Relaxed surfaces of PbO2 (P42/mnm)

Miller indices refer to the conventional cell with roughly a = 5.0 Å, c = 3.4 Å. A slab's termination, or an adsorbate's site, needn't be the most stable one. Unless it was free, the lattice is the bulk crystal's, which may come from another functional.

A (110) slab (8 O and 4 Pb atoms), relaxed in RPBE:
12
Lattice="3.4491 0 0 0 7.2967 0 0 0 20.8591" pbc="T T F"
O 0 0 7.049
Pb 1.725 0 8.307
O 1.725 2.297 8.466
O 1.725 5 8.466
Pb 0 3.648 8.866
O 0 0 9.846
O 0 3.648 11.014
Pb 0 0 11.993
O 1.725 1.351 12.393
O 1.725 5.945 12.393
Pb 1.725 3.648 12.552
O 0 3.648 13.81

A (110) slab with H added as an adsorbate (1 H, 16 O and 8 Pb atoms), relaxed in RPBE with the first 12 atoms held:
25
Lattice="6.8981 0 0 0 7.2967 0 0 0 20.8591" pbc="T T F"
O 0 0 5.799
O 3.449 0 5.799
Pb 1.725 0 7.057
Pb 5.174 0 7.057
O 1.725 2.297 7.216
O 5.174 2.297 7.216
O 1.725 5 7.216
O 5.174 5 7.216
Pb 0 3.648 7.616
Pb 3.449 3.648 7.616
O 0 0 8.596
O 3.449 0 8.596
O 3.452 3.694 9.748
O 0.002 3.666 9.86
Pb 0.003 0.035 10.736
Pb 3.452 0.003 10.759
O 1.719 1.398 11.169
O 5.185 1.398 11.171
O 1.7 5.947 11.242
O 5.204 5.947 11.243
Pb 1.776 3.665 11.268
Pb 5.127 3.665 11.267
O 3.452 3.666 12.593
O 0.004 3.572 12.75
H 0.007 4.348 13.34
